Relaxed structures: P-4m2 AlInAs2(001) [zincblende (100)] on Fm-3m NaBr(100)

2 cells of AlInAs2(001) on 2 of NaBr(100), with [110] along [001]; the film is strained by +0.6% and +0.6% in the plane and −0.7% along its normal. The learned potential PET-MAD placed the film on the substrate, for up to three pairs of terminations. DFT then relaxed up to 6 Å on each side of the interface, with the rest of the substrate held and the rest of the film rigid, and the same atoms of each slab alone.

The interface (8 Al, 16 As, 14 Br, 8 In and 14 Na atoms), relaxed in r2SCAN+rVV10:
60
Lattice="4.165 4.165 0 -4.165 4.165 0 0 0 56" pbc="T T F"
Br -2.081 6.242 7.334
Br 2.084 6.242 7.334
Na -4.162 4.162 7.463
Na 0.003 4.162 7.463
Na -2.074 2.085 10.325
Na -2.074 6.25 10.325
Br 0 4.162 10.362
Br 0 8.327 10.362
Na 0 0 13.295
Br -2.083 2.083 13.295
Br 2.083 2.083 13.295
Na 0 4.165 13.295
Br 0 0 16.24
Na -2.082 2.082 16.24
Na 2.083 2.083 16.24
Br 0 4.165 16.24
Na 0 0 19.185
Br -2.082 2.082 19.185
Br 2.083 2.083 19.185
Na 0 4.165 19.185
Na -2.031 2.094 22.131
Na 2.027 2.094 22.131
Br -0.002 4.225 22.116
Br -0.002 8.293 22.116
Br -1.93 2.103 25.062
Br 1.921 2.103 25.061
Na -0.005 4.397 25.055
Na -0.004 8.139 25.057
In -0.006 2.106 27.593
As -0.006 4.554 28.076
As -0.006 7.989 28.076
Al -2.089 4.189 29.471
Al 2.076 4.189 29.471
As -2.077 2.106 30.822
As 2.061 2.106 30.822
In -0.008 2.107 32.41
In -0.007 6.271 32.41
As -0.007 0.024 34
As -0.008 4.189 34
Al -2.09 4.189 35.339
Al 2.075 4.189 35.339
As -2.09 2.107 36.678
As 2.075 2.107 36.678
In -0.008 2.107 38.268
In -0.007 6.271 38.268
As -0.007 0.024 39.858
As -0.008 4.189 39.858
Al -2.09 4.189 41.197
Al 2.075 4.189 41.197
As -2.09 2.107 42.536
As 2.075 2.107 42.536
In -0.008 2.107 44.126
In -0.007 6.271 44.126
As -0.004 0.009 45.715
As -0.005 4.205 45.714
Al -2.087 4.197 47.076
Al 2.079 4.197 47.076
As -1.701 2.115 48.495
As 1.689 2.115 48.489
In -0.007 6.27 48.698

The strained slab of P-4m2 AlInAs2(001) [zincblende (100)] alone (8 Al, 16 As and 8 In atoms), relaxed in r2SCAN+rVV10:
32
Lattice="4.165 4.165 0 -4.165 4.165 0 0 0 34.56" pbc="T T F"
In -0.01 2.111 6.764
As -0.01 4.569 7.047
As -0.009 7.983 7.047
Al -2.092 4.193 8.471
Al 2.073 4.192 8.471
As -2.082 2.11 9.83
As 2.062 2.11 9.831
In -0.01 2.109 11.416
In -0.01 6.274 11.416
As -0.01 0.027 13.006
As -0.01 4.192 13.006
Al -2.092 4.192 14.345
Al 2.073 4.192 14.345
As -2.092 2.109 15.684
As 2.073 2.109 15.684
In -0.01 2.109 17.274
In -0.01 6.274 17.274
As -0.01 0.027 18.864
As -0.01 4.192 18.864
Al -2.092 4.192 20.203
Al 2.073 4.192 20.203
As -2.092 2.109 21.542
As 2.073 2.109 21.542
In -0.01 2.109 23.132
In -0.01 6.274 23.132
As -0.006 0.011 24.721
As -0.007 4.207 24.72
Al -2.089 4.199 26.083
Al 2.077 4.199 26.082
As -1.703 2.118 27.502
As 1.687 2.117 27.496
In -0.009 6.272 27.704
